Relaxed point defects in Ag3PrSe3 (P-31m)

Each is one defect in a periodic cell, named by the atoms that it adds and removes. Nearby atoms may have rearranged, and its site needn't be the most stable one. Unless it was free, the lattice is the bulk crystal's, which may come from another functional.

One Ag vacancy (Ag35Pr12Se36), relaxed in r2SCAN+rVV10:
83
Lattice="0 12.9646 0 11.2277 -6.4823 0 -11.2277 19.4469 -13.9899" pbc="T T T"
Pr -3.744 15.127 -13.987
Pr 0.022 17.26 -13.96
Pr 0.022 21.634 -13.96
Pr -3.744 23.767 -13.987
Pr -7.494 17.311 -13.948
Pr -7.494 21.583 -13.948
Se 1.24 10.877 -12.383
Se -2.434 12.965 -12.388
Se 1.24 15.052 -12.383
Se -2.521 17.331 -12.386
Se -6.244 19.447 -12.37
Se -2.521 21.563 -12.386
Se -6.258 23.822 -12.385
Se -9.912 25.929 -12.382
Se -6.258 28.037 -12.385
Ag -1.237 15.204 -11.367
Ag -5.056 17.259 -11.382
Ag -1.158 19.447 -11.358
Ag -5.056 21.635 -11.382
Ag -8.783 23.67 -11.369
Ag -1.237 23.69 -11.367
Ag -4.895 25.929 -11.353
Ag -8.783 28.188 -11.369
Ag 1.335 10.785 -9.67
Ag 1.335 15.144 -9.67
Ag -6.475 19.447 -9.741
Ag -2.576 12.965 -9.631
Ag -6.185 15.226 -9.636
Ag -2.463 17.196 -9.64
Ag 1.168 19.447 -9.628
Ag -2.463 21.698 -9.64
Ag -6.185 23.668 -9.636
Se 2.522 8.602 -8.607
Se -1.217 10.851 -8.6
Se -5.055 12.965 -8.602
Se 2.424 12.965 -8.603
Se -1.217 15.078 -8.6
Se 2.522 17.327 -8.607
Se -4.966 17.362 -8.608
Se -1.306 19.447 -8.601
Se -4.966 21.531 -8.608
Pr 0.005 8.647 -7.006
Pr -3.754 10.789 -7.011
Pr 3.728 10.838 -7.03
Pr -3.754 15.14 -7.011
Pr 3.728 15.091 -7.03
Pr 0.005 17.282 -7.006
Se 4.954 4.362 -5.406
Se 1.305 6.482 -5.397
Se -2.522 8.59 -5.399
Se 4.954 8.603 -5.406
Se 1.214 10.853 -5.391
Se -2.45 12.965 -5.406
Se 5.051 12.965 -5.396
Se 1.214 15.077 -5.391
Se -2.522 17.339 -5.399
Ag 6.196 2.237 -4.359
Ag 2.45 4.246 -4.353
Ag 6.311 6.482 -4.37
Ag 2.45 8.718 -4.353
Ag -1.299 10.731 -4.363
Ag 6.196 10.727 -4.359
Ag 2.587 12.965 -4.357
Ag -1.299 15.198 -4.363
Ag -1.156 6.482 -4.346
Ag 8.783 -2.227 -2.629
Ag 4.909 0 -2.629
Ag 1.292 2.241 -2.629
Ag 8.783 2.227 -2.629
Ag 5.034 4.243 -2.643
Ag 1.165 6.482 -2.624
Ag 8.641 6.482 -2.644
Ag 5.034 8.722 -2.643
Ag 1.292 10.724 -2.629
Se 6.268 -2.111 -1.599
Se 9.931 0 -1.59
Se 6.268 2.111 -1.599
Se 2.533 4.369 -1.593
Se 6.177 6.482 -1.603
Se 2.533 8.596 -1.593
Se -1.22 10.858 -1.603
Se 2.438 12.965 -1.61
Se -1.22 15.071 -1.603
